Relaxed structures: In0.5Ga0.5As/AlAs on In0.49Ga0.51As(110)

Each layer is strained to the substrate's lattice, and an alloy is one quasirandom cell.

Bulk In0.5Ga0.5As, strained in its (110) plane (16 As, 8 Ga and 8 In atoms), relaxed in r2SCAN+rVV10:
32
Lattice="8.2929 0 0 0 11.728 0 0 0 8.2999" pbc="T T T"
As 6.218 4.276 0.929
As 2.178 10.261 0.932
As 2.069 4.398 1.043
In 4.184 5.911 1.003
In 8.25 5.917 0.996
As 6.118 10.154 1.04
Ga 4.185 11.659 1
In 8.259 11.679 1.003
As 4.148 1.238 3.108
In 6.183 2.875 3.148
As 8.184 7.444 3.109
In 2.108 8.848 3.147
Ga 6.182 8.838 3.15
As 0.004 1.352 3.221
In 2.115 2.88 3.155
As 4.253 7.329 3.218
As 2.182 4.519 5.189
Ga 4.186 5.921 5.227
In 8.257 5.922 5.224
As 6.217 10.262 5.191
Ga 4.178 11.674 5.218
Ga 8.255 11.687 5.226
As 6.113 4.398 5.294
As 2.07 10.369 5.291
As 8.188 1.468 7.155
In 2.108 2.886 7.226
Ga 6.178 2.875 7.222
As 4.15 7.441 7.16
Ga 6.189 8.85 7.23
Ga 2.111 8.862 7.224
As 4.248 1.353 7.26
As 0.004 7.557 7.261

A superlattice of the two layers (32 Al, 64 As, 16 Ga and 16 In atoms), relaxed in r2SCAN:
128
Lattice="8.2929 0 0 0 11.728 0 0 0 32.3466" pbc="T T T"
As 2.169 10.222 0.947
As 2.071 4.3 0.969
As 6.22 4.259 0.979
In 4.165 5.866 1.031
In 8.272 5.87 0.995
Ga 4.16 11.661 1.021
In 8.273 11.676 1.034
As 6.119 10.151 1.06
As 4.146 1.205 3.145
In 2.117 2.851 3.144
As 8.188 7.411 3.106
In 6.181 2.843 3.185
As 4.248 7.299 3.238
In 2.105 8.822 3.17
Ga 6.181 8.816 3.161
As 0.004 1.325 3.262
As 2.184 4.489 5.183
In 8.259 5.894 5.232
As 6.216 10.221 5.217
Ga 4.177 11.639 5.248
As 6.114 4.371 5.325
Ga 4.187 5.896 5.254
As 2.069 10.333 5.321
Ga 8.254 11.652 5.26
As 8.187 1.435 7.19
In 2.106 2.86 7.231
As 4.149 7.405 7.198
As 4.247 1.326 7.281
Ga 6.18 2.848 7.254
As 0.006 7.515 7.284
Ga 2.11 8.831 7.257
Ga 6.192 8.813 7.257
As 6.218 4.243 9.265
In 4.181 5.877 9.346
In 8.251 5.884 9.33
As 2.179 10.228 9.265
Ga 4.186 11.628 9.317
In 8.263 11.651 9.344
As 2.067 4.359 9.361
As 6.121 10.124 9.36
As 4.15 1.197 11.424
As 8.186 7.414 11.446
In 2.118 2.844 11.479
In 6.184 2.838 11.481
In 2.108 8.816 11.482
Ga 6.184 8.81 11.469
As 0.005 1.313 11.574
As 4.256 7.298 11.564
As 2.183 4.495 13.503
As 6.219 10.211 13.518
Ga 4.179 11.641 13.535
As 6.123 4.369 13.617
Ga 4.191 5.903 13.588
In 8.261 5.898 13.566
As 2.07 10.315 13.644
Ga 8.255 11.653 13.585
As 4.242 1.377 15.534
As 8.193 1.413 15.552
In 2.089 2.9 15.566
Ga 6.198 2.895 15.582
As 4.149 7.373 15.578
Ga 2.088 8.82 15.601
Ga 6.208 8.808 15.568
As 0.002 7.445 15.675
As 6.219 4.439 17.541
As 2.071 4.519 17.644
Al 4.159 5.887 17.56
Al 8.278 5.895 17.589
As 2.077 10.317 17.572
As 6.214 10.285 17.566
Al 4.162 11.707 17.56
Al 8.274 11.71 17.555
As 0 1.517 19.505
As 4.145 1.522 19.506
Al 6.22 2.946 19.516
Al 2.072 2.953 19.545
As 4.151 7.384 19.529
Al 2.072 8.805 19.53
Al 6.219 8.802 19.54
As 8.287 7.383 19.557
Al 0 0.02 21.482
Al 4.145 0.022 21.485
As 2.073 4.444 21.517
As 6.219 4.445 21.489
Al 0 5.874 21.509
Al 4.146 5.874 21.492
As 2.073 10.318 21.489
As 6.218 10.323 21.493
As 0 1.516 23.454
As 4.146 1.514 23.465
Al 2.074 2.943 23.477
Al 6.218 2.944 23.459
As 4.147 7.384 23.452
As 8.292 7.386 23.465
Al 2.074 8.814 23.457
Al 6.218 8.816 23.463
Al 4.147 0.015 25.439
Al 8.292 0.014 25.42
As 6.219 4.45 25.425
As 2.074 4.452 25.436
Al 4.147 5.881 25.418
Al 8.292 5.879 25.424
As 2.073 10.314 25.426
As 6.22 10.312 25.439
As -0.001 1.522 27.381
As 4.147 1.523 27.411
Al 2.073 2.949 27.401
Al 6.22 2.95 27.396
As 0 7.374 27.389
As 4.147 7.38 27.383
Al 2.073 8.806 27.389
Al 6.221 8.807 27.409
Al 0.001 0.013 29.341
Al 4.147 5.865 29.34
As 2.074 10.327 29.342
Al 4.146 0.009 29.376
As 2.079 4.44 29.377
As 6.215 4.444 29.374
Al 0.001 5.871 29.355
As 6.22 10.326 29.376
As 4.147 7.416 31.248
As 0 7.453 31.245
As 8.291 1.537 31.27
Al 2.088 2.898 31.32
Al 6.207 2.891 31.309
Al 2.091 8.813 31.29
Al 6.203 8.81 31.331
As 4.152 1.459 31.382
